Relaxed point defects in CoPSe (Pbca)

Each is one defect in a periodic cell, named by the atoms that it adds and removes. Nearby atoms may have rearranged, and its site needn't be the most stable one. Unless it was free, the lattice is the bulk crystal's, which may come from another functional.

Co in place of one Se atom (Co33P32Se31, charge +2, atomic moments summing to 0.8 μB), loosely relaxed in r2SCAN:
96
Lattice="0 11.319 0 11.1524 5.6595 0 0 5.6595 -11.1916" pbc="T T T"
P 2.068 7.452 -10.458
P 0.711 10.271 -10.464
P 6.285 10.265 -10.464
P 2.08 13.111 -10.466
P 7.657 13.095 -10.463
P 6.289 15.927 -10.46
P 7.659 18.76 -10.471
P 0.712 15.941 -10.404
Co 0.053 6.678 -9.88
Co 2.713 9.486 -9.857
Co 8.294 9.47 -9.857
Co 0.074 12.299 -9.858
Co 5.649 12.313 -9.861
Co 8.307 15.129 -9.851
Co 5.648 17.966 -9.854
Co 2.717 15.15 -9.849
Se 4.91 8.871 -9.216
Se 3.449 11.701 -9.225
Se 9.045 11.674 -9.225
Se 4.914 14.532 -9.214
Se 10.49 14.502 -9.224
Se 9.031 17.344 -9.228
Se 3.425 17.362 -9.207
Se 10.481 20.171 -9.209
Co 0.724 5.926 -7.67
Se 2.144 8.829 -7.561
Se 7.699 8.847 -7.577
Se 6.236 11.69 -7.58
Se 7.722 14.51 -7.561
Se 2.106 14.576 -7.578
Se 6.253 17.347 -7.571
Se 0.672 11.65 -7.535
Co 8.464 12.271 -6.974
Co 2.889 6.659 -6.942
Co 11.049 9.443 -6.923
Co 5.513 9.484 -6.943
Co 2.865 12.303 -6.941
Co 5.507 15.138 -6.942
Co 8.458 17.942 -6.937
Co 11.128 15.044 -6.809
P 10.567 12.789 -6.55
P 4.888 7.449 -6.329
P 9.073 10.235 -6.333
P 3.514 10.276 -6.323
P 4.872 13.11 -6.328
P 3.502 15.949 -6.33
P 9.082 15.903 -6.296
P 10.436 18.727 -6.316
P 0.715 3.887 -4.887
P 2.081 6.689 -4.931
P 7.659 6.689 -4.869
P 6.292 9.521 -4.877
P 2.094 12.378 -4.867
P 7.663 12.354 -4.895
P 6.288 15.186 -4.872
P 0.777 9.613 -4.806
Co 0.076 7.56 -4.42
Co 2.713 4.665 -4.258
Co 5.661 7.49 -4.26
Co 8.295 10.322 -4.267
Co 0.079 13.162 -4.261
Co 5.661 13.151 -4.263
Co 2.734 10.335 -4.238
Co 8.289 15.979 -4.239
Se 10.493 10.967 -3.658
Se 9.031 13.764 -3.663
Se 4.917 5.281 -3.625
Se 3.455 8.095 -3.634
Se 9.027 8.111 -3.627
Se 4.932 10.94 -3.622
Se 3.461 13.77 -3.618
Se 10.486 16.618 -3.593
Se 0.67 2.459 -1.994
Se 2.129 5.287 -1.981
Se 7.7 5.273 -1.97
Se 0.664 8.128 -2.002
Se 6.237 8.105 -1.981
Se 7.708 10.936 -1.98
Se 2.135 10.953 -1.954
Se 6.248 13.76 -1.982
Co 2.856 7.501 -1.353
Co 5.504 4.664 -1.336
Co 8.434 7.497 -1.343
Co 5.512 10.323 -1.334
Co 11.088 10.337 -1.347
Co 8.446 13.149 -1.346
Co 2.862 13.165 -1.334
Co 11.086 16.007 -1.312
P 10.431 6.73 -0.755
P 3.499 3.879 -0.729
P 4.868 6.708 -0.735
P 3.5 9.532 -0.728
P 9.076 9.535 -0.736
P 4.874 12.366 -0.728
P 10.447 12.366 -0.741
P 9.074 15.185 -0.729

Co in place of one Se atom (Co33P32Se31, charge -2, atomic moments summing to 3 μB), loosely relaxed in r2SCAN:
96
Lattice="0 11.319 0 11.1524 5.6595 0 0 5.6595 -11.1916" pbc="T T T"
P 2.083 7.465 -10.462
P 0.708 10.293 -10.475
P 6.286 10.289 -10.472
P 2.092 13.127 -10.471
P 7.678 13.114 -10.464
P 6.281 15.949 -10.47
P 7.671 18.784 -10.467
P 0.707 15.974 -10.418
Co 0.075 6.702 -9.857
Co 2.717 9.497 -9.859
Co 8.298 9.498 -9.855
Co 0.086 12.331 -9.857
Co 5.66 12.327 -9.859
Co 2.717 15.162 -9.855
Co 8.292 15.158 -9.862
Co 5.659 17.984 -9.856
Se 4.919 8.885 -9.216
Se 3.455 11.714 -9.225
Se 9.064 11.71 -9.194
Se 4.913 14.544 -9.22
Se 10.49 14.547 -9.228
Se 3.428 17.37 -9.208
Se 9.038 17.367 -9.221
Se 10.491 20.199 -9.205
Se 2.13 8.835 -7.583
Se 7.72 8.885 -7.57
Se 0.682 11.696 -7.586
Se 6.237 11.709 -7.587
Se 7.707 14.538 -7.576
Se 2.105 14.598 -7.591
Se 6.253 17.369 -7.579
Co 0.69 5.972 -7.333
Co 2.942 6.679 -6.965
Co 2.868 12.322 -6.95
Co 11.056 9.416 -6.935
Co 5.524 9.503 -6.943
Co 8.425 12.319 -6.946
Co 5.502 15.155 -6.946
Co 11.082 15.16 -6.949
Co 8.448 17.95 -6.941
P 10.494 13.066 -6.415
P 4.903 7.481 -6.323
P 3.498 10.28 -6.342
P 9.117 10.3 -6.339
P 4.868 13.123 -6.336
P 9.084 15.929 -6.326
P 3.492 15.974 -6.336
P 10.441 18.72 -6.322
P 2.049 6.641 -4.963
P 0.706 3.85 -4.9
P 7.667 6.672 -4.876
P 0.704 9.491 -4.892
P 6.298 9.509 -4.881
P 2.082 12.333 -4.885
P 7.664 12.341 -4.884
P 6.284 15.166 -4.881
Co 2.71 4.638 -4.263
Co 0.077 7.463 -4.279
Co 5.676 7.481 -4.257
Co 2.713 10.296 -4.269
Co 8.301 10.308 -4.263
Co 0.085 13.129 -4.263
Co 5.654 13.134 -4.264
Co 8.291 15.956 -4.256
Se 4.914 5.263 -3.633
Se 3.443 8.068 -3.649
Se 9.035 8.083 -3.631
Se 4.915 10.913 -3.632
Se 10.497 10.922 -3.629
Se 3.451 13.738 -3.63
Se 9.036 13.74 -3.64
Se 10.495 16.567 -3.62
Se 0.671 2.43 -1.99
Se 2.13 5.263 -1.99
Se 7.707 5.258 -1.976
Se 0.673 8.095 -1.979
Se 6.249 8.09 -1.979
Se 2.126 10.919 -1.976
Se 7.705 10.921 -1.983
Se 6.247 13.744 -1.985
Co 11.082 10.309 -1.352
Co 5.504 4.646 -1.35
Co 2.87 7.474 -1.35
Co 8.452 7.474 -1.343
Co 5.502 10.305 -1.346
Co 2.869 13.134 -1.344
Co 8.449 13.134 -1.345
Co 11.084 15.97 -1.321
P 3.493 3.851 -0.734
P 4.88 6.686 -0.734
P 10.452 6.688 -0.73
P 3.491 9.508 -0.734
P 9.073 9.512 -0.734
P 4.875 12.342 -0.726
P 10.46 12.348 -0.728
P 9.076 15.168 -0.727

P in place of one Co atom (Co31P33Se32, charge +2), relaxed in r2SCAN:
96
Lattice="0 11.319 0 11.1524 5.6595 0 0 5.6595 -11.1916" pbc="T T T"
P 2.239 7.52 -10.484
P 0.706 10.307 -10.469
P 6.271 10.294 -10.467
P 2.098 13.109 -10.459
P 7.665 13.136 -10.465
P 0.728 15.815 -10.502
P 6.276 15.959 -10.465
P 7.653 18.79 -10.47
P 0.144 6.627 -9.972
Co 8.276 9.505 -9.854
Co 2.725 9.519 -9.838
Co 0.081 12.338 -9.845
Co 5.657 12.333 -9.845
Co 2.714 15.151 -9.846
Co 8.281 15.172 -9.847
Co 5.652 17.995 -9.847
Se 4.917 8.9 -9.199
Se 3.459 11.717 -9.206
Se 8.953 11.699 -9.169
Se 4.913 14.549 -9.211
Se 10.462 14.646 -9.173
Se 3.442 17.365 -9.194
Se 9.019 17.393 -9.215
Se 10.479 20.212 -9.203
Se 2.128 8.895 -7.555
Se 7.701 8.892 -7.563
Se 0.668 11.726 -7.558
Se 6.235 11.722 -7.555
Se 2.136 14.547 -7.558
Se 7.697 14.558 -7.558
Se 6.238 17.381 -7.563
Se 0.688 6.03 -7.461
Co 2.865 6.68 -6.91
Co 5.501 9.505 -6.928
Co 11.081 9.512 -6.923
Co 2.868 12.333 -6.93
Co 8.44 12.341 -6.931
Co 5.499 15.166 -6.929
Co 11.083 15.172 -6.929
Co 8.443 17.999 -6.934
P 4.874 7.474 -6.308
P 3.501 10.302 -6.309
P 9.065 10.298 -6.31
P 4.868 13.135 -6.311
P 10.441 13.142 -6.31
P 3.503 15.959 -6.306
P 9.07 15.965 -6.312
P 10.446 18.79 -6.311
P 0.708 3.855 -4.855
P 7.656 6.69 -4.865
P 0.716 9.513 -4.865
P 6.282 9.517 -4.862
P 2.083 12.345 -4.862
P 7.653 12.349 -4.861
P 6.281 15.179 -4.863
P 2.091 6.693 -4.842
Co 2.715 4.65 -4.239
Co 0.077 7.489 -4.246
Co 5.655 7.486 -4.246
Co 2.715 10.311 -4.243
Co 8.285 10.316 -4.245
Co 0.075 13.145 -4.249
Co 5.652 13.146 -4.249
Co 8.286 15.975 -4.244
Se 4.913 5.272 -3.614
Se 3.457 8.098 -3.607
Se 9.019 8.1 -3.623
Se 4.914 10.929 -3.617
Se 10.485 10.934 -3.616
Se 3.455 13.754 -3.616
Se 9.025 13.755 -3.618
Se 10.488 16.585 -3.626
Se 0.677 2.451 -1.977
Se 2.122 5.271 -1.972
Se 7.69 5.267 -1.98
Se 0.667 8.089 -1.976
Se 6.245 8.096 -1.972
Se 2.138 10.917 -1.977
Se 7.697 10.931 -1.976
Se 6.244 13.756 -1.981
Co 11.08 15.96 -1.351
Co 5.498 4.652 -1.341
Co 2.871 7.479 -1.335
Co 8.436 7.48 -1.349
Co 5.505 10.308 -1.339
Co 11.072 10.313 -1.337
Co 2.878 13.135 -1.349
Co 8.437 13.14 -1.341
P 10.413 6.681 -0.859
P 3.498 3.873 -0.733
P 4.88 6.689 -0.72
P 3.505 9.505 -0.724
P 9.054 9.526 -0.729
P 4.892 12.347 -0.733
P 10.446 12.349 -0.719
P 9.047 15.169 -0.734

P in place of one Co atom (Co31P33Se32, charge +1, atomic moments summing to 0.9 μB), relaxed in r2SCAN:
96
Lattice="0 11.319 0 11.1524 5.6595 0 0 5.6595 -11.1916" pbc="T T T"
P 2.244 7.516 -10.517
P 0.693 10.304 -10.457
P 6.268 10.302 -10.466
P 2.094 13.111 -10.459
P 7.665 13.14 -10.453
P 0.74 15.822 -10.513
P 6.27 15.962 -10.462
P 7.654 18.799 -10.465
P 0.189 6.632 -10.002
Co 2.721 9.517 -9.845
Co 8.268 9.515 -9.848
Co 0.078 12.346 -9.843
Co 5.648 12.338 -9.848
Co 2.716 15.145 -9.848
Co 8.269 15.189 -9.844
Co 5.65 17.999 -9.848
Se 4.915 8.901 -9.2
Se 3.453 11.714 -9.208
Se 8.948 11.707 -9.163
Se 4.91 14.551 -9.208
Se 10.444 14.65 -9.168
Se 3.441 17.368 -9.196
Se 9.015 17.4 -9.214
Se 10.48 20.229 -9.201
Se 2.12 8.886 -7.563
Se 7.703 8.89 -7.563
Se 0.667 11.723 -7.558
Se 6.231 11.722 -7.557
Se 2.132 14.545 -7.557
Se 7.694 14.554 -7.558
Se 6.238 17.38 -7.565
Se 0.69 6.009 -7.427
Co 2.869 6.677 -6.902
Co 5.503 9.504 -6.929
Co 11.08 9.5 -6.902
Co 2.864 12.331 -6.932
Co 8.431 12.335 -6.924
Co 5.498 15.165 -6.927
Co 11.076 15.172 -6.927
Co 8.437 17.994 -6.933
P 4.874 7.475 -6.31
P 3.496 10.296 -6.317
P 9.067 10.296 -6.307
P 4.867 13.132 -6.312
P 10.442 13.131 -6.309
P 3.501 15.956 -6.307
P 9.066 15.961 -6.315
P 10.443 18.782 -6.31
P 7.657 6.689 -4.864
P 0.714 9.51 -4.867
P 6.283 9.518 -4.863
P 2.083 12.344 -4.867
P 7.655 12.351 -4.857
P 6.283 15.179 -4.864
P 0.707 3.849 -4.847
P 2.085 6.692 -4.842
Co 2.714 4.65 -4.241
Co 0.073 7.489 -4.241
Co 5.656 7.487 -4.246
Co 2.716 10.308 -4.248
Co 8.285 10.314 -4.242
Co 0.078 13.142 -4.248
Co 5.656 13.145 -4.25
Co 8.286 15.973 -4.244
Se 4.912 5.272 -3.616
Se 3.457 8.097 -3.607
Se 9.023 8.099 -3.621
Se 4.915 10.929 -3.619
Se 10.485 10.932 -3.611
Se 3.459 13.754 -3.632
Se 9.026 13.755 -3.614
Se 10.488 16.582 -3.629
Se 0.686 2.447 -1.99
Se 2.123 5.272 -1.97
Se 7.693 5.269 -1.977
Se 0.667 8.088 -1.978
Se 6.248 8.097 -1.968
Se 2.139 10.92 -1.988
Se 7.701 10.93 -1.972
Se 6.249 13.759 -1.98
Co 2.899 13.14 -1.369
Co 11.079 15.952 -1.358
Co 5.499 4.656 -1.341
Co 2.869 7.481 -1.334
Co 8.443 7.483 -1.344
Co 5.505 10.31 -1.339
Co 11.072 10.313 -1.332
Co 8.439 13.141 -1.338
P 10.428 6.68 -0.861
P 3.5 3.873 -0.737
P 4.878 6.692 -0.72
P 3.503 9.509 -0.728
P 9.057 9.525 -0.718
P 4.896 12.35 -0.735
P 10.447 12.351 -0.715
P 9.05 15.172 -0.729

Se in place of one Co atom (Co31P32Se33, charge +1), loosely relaxed in r2SCAN:
96
Lattice="0 11.319 0 11.1524 5.6595 0 0 5.6595 -11.1916" pbc="T T T"
P 2.349 7.545 -10.561
P 0.762 15.74 -10.559
P 6.264 10.312 -10.467
P 2.094 13.105 -10.463
P 6.264 15.966 -10.461
P 7.652 18.807 -10.465
P 0.685 10.315 -10.447
P 7.656 13.148 -10.444
Se 0.238 6.655 -10.004
Co 2.72 15.135 -9.856
Co 2.734 9.527 -9.847
Co 8.257 9.52 -9.845
Co 5.635 12.344 -9.848
Co 0.076 12.363 -9.845
Co 8.255 15.209 -9.841
Co 5.65 18.001 -9.847
Se 4.92 8.908 -9.195
Se 3.448 11.716 -9.204
Se 4.908 14.552 -9.207
Se 3.452 17.365 -9.191
Se 9.007 17.416 -9.215
Se 10.473 20.243 -9.195
Se 8.889 11.705 -9.142
Se 10.416 14.72 -9.141
Se 2.113 8.88 -7.567
Se 7.699 8.889 -7.558
Se 0.665 11.727 -7.556
Se 2.129 14.544 -7.553
Se 7.688 14.555 -7.555
Se 6.239 17.381 -7.562
Se 6.221 11.724 -7.548
Se 0.698 5.981 -7.34
Co 2.876 6.676 -6.889
Co 5.5 9.508 -6.927
Co 11.08 9.492 -6.875
Co 2.858 12.332 -6.931
Co 8.417 12.333 -6.912
Co 5.495 15.164 -6.926
Co 11.072 15.179 -6.921
Co 8.433 17.994 -6.933
P 4.874 7.477 -6.309
P 3.49 10.294 -6.319
P 9.064 10.294 -6.299
P 4.86 13.131 -6.309
P 10.436 13.128 -6.301
P 3.504 15.955 -6.303
P 9.06 15.962 -6.314
P 10.44 18.777 -6.309
P 7.655 6.687 -4.866
P 0.717 9.504 -4.87
P 6.283 9.518 -4.863
P 2.081 12.34 -4.87
P 7.652 12.351 -4.85
P 6.282 15.178 -4.865
P 0.708 3.842 -4.836
P 2.081 6.691 -4.837
Co 2.714 4.648 -4.238
Co 0.069 7.491 -4.233
Co 5.657 7.487 -4.245
Co 2.716 10.306 -4.248
Co 8.283 10.313 -4.237
Co 0.079 13.14 -4.244
Co 5.655 13.145 -4.249
Co 8.283 15.972 -4.244
Se 4.913 5.273 -3.616
Se 3.46 8.096 -3.605
Se 9.021 8.098 -3.623
Se 4.916 10.928 -3.621
Se 10.483 10.93 -3.608
Se 3.464 13.754 -3.644
Se 9.024 13.753 -3.609
Se 10.487 16.575 -3.642
Se 0.697 2.448 -2.003
Se 2.119 5.27 -1.971
Se 7.693 5.267 -1.98
Se 0.67 8.075 -1.987
Se 6.249 8.097 -1.969
Se 2.144 10.916 -1.994
Se 7.703 10.929 -1.97
Se 6.255 13.759 -1.985
Co 2.922 13.144 -1.395
Co 11.079 15.926 -1.384
Co 5.502 4.658 -1.344
Co 2.872 7.477 -1.337
Co 8.443 7.479 -1.347
Co 5.508 10.309 -1.341
Co 11.068 10.312 -1.326
Co 8.438 13.142 -1.338
P 10.418 6.657 -0.95
P 3.508 3.883 -0.747
P 4.879 6.692 -0.719
P 3.511 9.503 -0.734
P 9.054 9.523 -0.71
P 4.911 12.348 -0.741
P 10.443 12.351 -0.711
P 9.047 15.169 -0.728

Se in place of one Co atom (Co31P32Se33, charge +3), loosely relaxed in r2SCAN:
96
Lattice="0 11.319 0 11.1524 5.6595 0 0 5.6595 -11.1916" pbc="T T T"
P 2.352 7.555 -10.517
P 0.706 10.319 -10.467
P 6.264 10.295 -10.472
P 2.099 13.1 -10.463
P 7.654 13.14 -10.465
P 0.749 15.723 -10.538
P 6.273 15.957 -10.466
P 7.643 18.788 -10.475
Se 0.171 6.652 -9.961
Co 8.267 9.505 -9.857
Co 2.717 15.143 -9.852
Co 2.737 9.531 -9.834
Co 0.081 12.35 -9.846
Co 5.648 12.335 -9.847
Co 8.271 15.181 -9.845
Co 5.65 17.993 -9.848
Se 4.922 8.903 -9.193
Se 3.46 11.719 -9.202
Se 4.912 14.547 -9.212
Se 3.446 17.359 -9.185
Se 9.01 17.404 -9.217
Se 10.471 20.218 -9.196
Se 8.872 11.686 -9.144
Se 10.438 14.737 -9.139
Se 2.125 8.892 -7.554
Se 7.697 8.888 -7.561
Se 0.67 11.732 -7.555
Se 2.138 14.546 -7.557
Se 7.693 14.558 -7.555
Se 6.238 17.38 -7.562
Se 6.222 11.724 -7.547
Se 0.7 5.999 -7.359
Co 2.867 6.68 -6.896
Co 5.502 9.506 -6.927
Co 11.08 9.51 -6.914
Co 2.867 12.332 -6.931
Co 8.429 12.342 -6.926
Co 5.499 15.166 -6.928
Co 11.084 15.181 -6.921
Co 8.442 17.998 -6.933
P 4.876 7.474 -6.305
P 3.5 10.3 -6.308
P 9.06 10.296 -6.308
P 4.864 13.138 -6.306
P 10.431 13.147 -6.302
P 3.508 15.955 -6.302
P 9.068 15.967 -6.309
P 10.442 18.781 -6.308
P 7.652 6.69 -4.864
P 0.724 9.508 -4.863
P 6.282 9.519 -4.861
P 2.084 12.344 -4.864
P 7.648 12.349 -4.856
P 6.282 15.18 -4.863
P 0.714 3.854 -4.844
P 2.095 6.697 -4.828
Co 0.076 13.144 -4.252
Co 2.718 4.649 -4.235
Co 0.075 7.49 -4.238
Co 5.656 7.488 -4.244
Co 2.717 10.309 -4.242
Co 8.283 10.317 -4.243
Co 5.652 13.147 -4.248
Co 8.285 15.974 -4.243
Se 4.914 5.274 -3.616
Se 3.463 8.102 -3.603
Se 9.016 8.102 -3.628
Se 4.915 10.931 -3.618
Se 10.484 10.935 -3.615
Se 3.459 13.755 -3.626
Se 9.024 13.755 -3.616
Se 10.486 16.58 -3.635
Se 0.686 2.456 -1.989
Se 2.12 5.272 -1.975
Se 7.686 5.265 -1.984
Se 0.667 8.078 -1.985
Se 6.244 8.096 -1.974
Se 2.143 10.913 -1.983
Se 7.698 10.929 -1.976
Se 6.246 13.758 -1.987
Co 8.433 7.476 -1.357
Co 2.892 13.134 -1.37
Co 11.082 15.94 -1.365
Co 5.499 4.653 -1.346
Co 2.872 7.478 -1.338
Co 5.507 10.306 -1.341
Co 11.07 10.311 -1.334
Co 8.433 13.138 -1.341
P 10.393 6.657 -0.961
P 3.503 3.884 -0.743
P 4.879 6.689 -0.723
P 3.514 9.501 -0.729
P 9.053 9.525 -0.728
P 4.903 12.346 -0.74
P 10.442 12.349 -0.717
P 9.042 15.165 -0.737

Se in place of one Co atom (Co31P32Se33, charge +2, atomic moments summing to 0.9 μB), loosely relaxed in r2SCAN:
96
Lattice="0 11.319 0 11.1524 5.6595 0 0 5.6595 -11.1916" pbc="T T T"
P 2.349 7.551 -10.537
P 0.696 10.318 -10.458
P 6.263 10.303 -10.47
P 2.096 13.102 -10.462
P 7.655 13.143 -10.455
P 0.756 15.73 -10.546
P 6.268 15.962 -10.463
P 7.648 18.799 -10.469
Se 0.203 6.651 -9.981
Co 8.261 9.514 -9.851
Co 2.721 15.138 -9.853
Co 2.735 9.53 -9.841
Co 5.64 12.34 -9.85
Co 0.078 12.356 -9.845
Co 8.263 15.193 -9.844
Co 5.651 17.998 -9.848
Se 4.921 8.907 -9.194
Se 3.454 11.718 -9.202
Se 4.912 14.549 -9.208
Se 3.45 17.362 -9.189
Se 9.007 17.41 -9.216
Se 10.471 20.23 -9.196
Se 8.88 11.695 -9.145
Se 10.429 14.727 -9.142
Se 2.12 8.887 -7.561
Se 7.699 8.888 -7.56
Se 0.668 11.73 -7.555
Se 2.134 14.545 -7.555
Se 7.691 14.557 -7.555
Se 6.239 17.381 -7.563
Se 6.221 11.725 -7.549
Se 0.701 5.992 -7.349
Co 2.873 6.678 -6.893
Co 5.502 9.507 -6.927
Co 11.08 9.502 -6.896
Co 2.863 12.333 -6.93
Co 8.422 12.338 -6.92
Co 5.498 15.167 -6.925
Co 11.078 15.18 -6.922
Co 8.437 17.996 -6.932
P 4.877 7.476 -6.307
P 3.496 10.297 -6.314
P 9.062 10.296 -6.304
P 4.863 13.135 -6.307
P 10.432 13.139 -6.303
P 3.506 15.955 -6.303
P 9.064 15.964 -6.311
P 10.441 18.781 -6.309
P 7.654 6.688 -4.864
P 0.72 9.506 -4.867
P 6.282 9.518 -4.862
P 2.083 12.342 -4.867
P 7.65 12.35 -4.853
P 6.283 15.179 -4.863
P 0.71 3.846 -4.841
P 2.089 6.694 -4.832
Co 2.714 4.649 -4.238
Co 0.072 7.49 -4.237
Co 5.657 7.487 -4.244
Co 2.717 10.307 -4.247
Co 8.283 10.314 -4.241
Co 0.077 13.14 -4.248
Co 5.654 13.146 -4.247
Co 8.285 15.973 -4.243
Se 4.912 5.273 -3.617
Se 3.461 8.099 -3.604
Se 9.019 8.1 -3.625
Se 4.915 10.929 -3.62
Se 10.484 10.932 -3.612
Se 3.461 13.755 -3.634
Se 9.024 13.754 -3.612
Se 10.487 16.576 -3.637
Se 0.69 2.452 -1.995
Se 2.119 5.271 -1.973
Se 7.689 5.266 -1.981
Se 0.667 8.077 -1.988
Se 6.246 8.096 -1.971
Se 2.144 10.914 -1.989
Se 7.701 10.929 -1.974
Se 6.251 13.758 -1.985
Co 8.438 7.477 -1.353
Co 2.905 13.138 -1.381
Co 11.082 15.934 -1.371
Co 5.499 4.656 -1.345
Co 2.87 7.478 -1.337
Co 5.508 10.307 -1.341
Co 11.069 10.311 -1.33
Co 8.436 13.139 -1.339
P 10.405 6.656 -0.954
P 3.505 3.883 -0.745
P 4.877 6.69 -0.722
P 3.512 9.503 -0.732
P 9.053 9.524 -0.719
P 4.907 12.347 -0.741
P 10.443 12.349 -0.715
P 9.044 15.166 -0.733

Se in place of one P atom (Co64P63Se65, charge +1), relaxed in r2SCAN:
192
Lattice="-11.1524 0 11.1916 -11.1524 0 -11.1916 -11.1524 -11.319 0" pbc="T T T"
P -20.219 -9.515 -10.466
P -14.645 -3.855 -10.464
Co -19.59 -7.476 -9.851
Co -16.654 -4.648 -9.851
Co -14.017 -1.819 -9.852
Co -22.23 -10.309 -9.848
Se -17.384 -8.094 -9.224
Se -11.812 -2.434 -9.221
Se -21.647 -10.936 -7.579
Se -20.163 -8.097 -7.582
Se -16.069 -5.264 -7.573
Se -14.601 -2.438 -7.574
Co -22.4 -7.497 -6.987
Co -25.03 -10.32 -6.947
Co -19.445 -10.313 -6.942
Co -16.797 -7.48 -6.944
Co -19.441 -4.649 -6.939
Co -13.866 -4.65 -6.94
Co -16.804 -1.821 -6.942
Co -11.226 -1.826 -6.944
P -23.034 -9.555 -6.352
P -17.43 -9.517 -6.325
P -18.787 -6.673 -6.331
P -13.234 -6.683 -6.323
P -17.429 -3.853 -6.325
P -11.856 -3.858 -6.323
P -13.24 -1.034 -6.329
P -7.657 -1.029 -6.325
P -25.807 -10.301 -4.875
P -20.21 -10.32 -4.869
P -16.018 -7.472 -4.875
Se -21.596 -7.445 -4.856
P -20.193 -4.601 -4.862
P -14.64 -4.635 -4.872
P -16.025 -1.804 -4.873
P -10.442 -1.815 -4.878
Co -22.251 -9.55 -4.254
Co -16.65 -9.504 -4.255
Co -14.014 -6.671 -4.254
Co -16.65 -3.839 -4.255
Co -11.075 -3.842 -4.254
Co -14.015 -1.011 -4.259
Co -8.433 -1.021 -4.253
Co -19.537 -6.646 -4.238
Se -24.445 -8.899 -3.618
Se -18.849 -8.893 -3.614
Se -13.281 -8.885 -3.621
Se -11.809 -6.056 -3.622
Se -23.017 -5.993 -3.561
Se -17.369 -6.05 -3.622
Se -18.847 -3.21 -3.613
Se -13.279 -3.225 -3.621
Se -7.704 -3.229 -3.621
Se -17.384 -0.392 -3.623
Se -11.811 -0.403 -3.631
Se -6.231 -0.401 -3.622
Se -27.224 -8.888 -1.972
Se -21.65 -8.898 -1.955
Se -16.07 -8.887 -1.972
Se -25.758 -6.059 -1.967
Se -14.598 -6.055 -1.972
Se -9.022 -6.057 -1.973
Se -20.163 -6.049 -1.96
Se -21.642 -3.221 -1.966
Se -16.068 -3.225 -1.973
Se -10.492 -3.227 -1.972
Se -20.174 -0.395 -1.972
Se -14.599 -0.397 -1.974
Se -9.02 -0.4 -1.971
Se -3.448 -0.398 -1.973
Co -25.019 -9.504 -1.339
Co -19.442 -9.503 -1.339
Co -13.867 -9.502 -1.341
Co -22.382 -6.667 -1.344
Co -16.802 -6.672 -1.341
Co -11.227 -6.672 -1.34
Co -19.438 -3.837 -1.337
Co -13.866 -3.84 -1.341
Co -8.288 -3.842 -1.341
Co -16.802 -1.011 -1.342
Co -11.225 -1.011 -1.342
Co -5.651 -1.015 -1.343
P -28.584 -10.296 -0.727
P -23.014 -10.302 -0.719
P -17.432 -10.299 -0.728
P -11.856 -10.295 -0.728
P -24.391 -7.468 -0.723
P -18.809 -7.469 -0.722
P -13.237 -7.466 -0.73
P -23.007 -4.626 -0.718
P -17.429 -4.634 -0.726
P -11.857 -4.635 -0.729
P -6.28 -4.637 -0.728
P -18.81 -1.801 -0.724
P -13.236 -1.805 -0.728
P -7.659 -1.808 -0.726
P -25.798 -9.515 0.729
P -20.22 -9.517 0.731
P -14.647 -9.516 0.726
P -27.177 -6.683 0.727
P -21.601 -6.683 0.731
P -16.025 -6.683 0.728
P -10.444 -6.678 0.725
P -20.218 -3.853 0.731
P -14.645 -3.852 0.726
P -9.068 -3.852 0.726
P -21.6 -1.025 0.725
P -16.024 -1.023 0.726
P -10.448 -1.024 0.729
P -4.874 -1.025 0.725
Co -27.806 -10.307 1.341
Co -22.232 -10.309 1.344
Co -16.656 -10.307 1.339
Co -25.168 -7.478 1.341
Co -19.592 -7.479 1.342
Co -14.015 -7.479 1.342
Co -22.229 -4.647 1.344
Co -16.653 -4.646 1.341
Co -11.078 -4.644 1.338
Co -19.59 -1.817 1.343
Co -14.015 -1.818 1.34
Co -8.439 -1.818 1.34
Se -30.008 -10.923 1.972
Se -24.434 -10.923 1.974
Se -18.858 -10.924 1.973
Se -13.285 -10.926 1.969
Se -22.963 -8.095 1.972
Se -17.39 -8.094 1.971
Se -11.814 -8.095 1.968
Se -24.434 -5.263 1.972
Se -18.857 -5.264 1.972
Se -13.283 -5.26 1.969
Se -7.704 -5.261 1.97
Se -17.386 -2.433 1.971
Se -11.811 -2.433 1.971
Se -6.235 -2.434 1.969
Se -27.223 -10.924 3.621
Se -21.648 -10.924 3.623
Se -16.08 -10.928 3.618
Se -25.747 -8.096 3.62
Se -20.176 -8.095 3.621
Se -14.61 -8.102 3.614
Se -21.647 -5.266 3.622
Se -16.074 -5.263 3.619
Se -10.498 -5.259 3.607
Se -20.173 -2.439 3.62
Se -14.599 -2.433 3.62
Se -9.021 -2.434 3.62
Co -13.871 -4.647 4.249
Co -25.018 -10.309 4.252
Co -19.444 -10.309 4.253
Co -22.379 -7.48 4.253
Co -16.806 -7.48 4.251
Co -19.442 -4.65 4.252
Co -16.803 -1.82 4.252
Co -11.226 -1.821 4.254
P -13.264 -6.683 4.846
P -23.008 -9.514 4.871
P -17.437 -9.514 4.868
P -18.815 -6.684 4.868
P -17.433 -3.854 4.868
P -11.856 -3.856 4.869
P -13.236 -1.024 4.869
P -7.66 -1.023 4.869
P -25.793 -10.295 6.321
P -20.221 -10.293 6.322
P -21.6 -7.466 6.322
P -16.029 -7.465 6.319
P -20.219 -4.639 6.321
P -14.649 -4.632 6.317
P -16.024 -1.806 6.32
P -10.446 -1.799 6.321
Co -22.229 -9.5 6.939
Co -16.655 -9.5 6.937
Co -19.59 -6.672 6.937
Co -14.007 -6.668 6.937
Co -16.653 -3.842 6.937
Co -11.074 -3.837 6.946
Co -14.014 -1.01 6.937
Co -8.436 -1.007 6.939
Se -18.859 -8.884 7.571
Se -17.385 -6.056 7.569
Se -13.287 -3.216 7.568
Se -11.809 -0.395 7.571
Se -21.646 -8.886 9.22
Se -16.07 -3.227 9.219
Co -16.804 -6.673 9.849
Co -19.441 -9.501 9.851
Co -13.866 -3.841 9.851
Co -11.226 -1.011 9.851
P -18.812 -7.466 10.463
P -13.237 -1.803 10.465
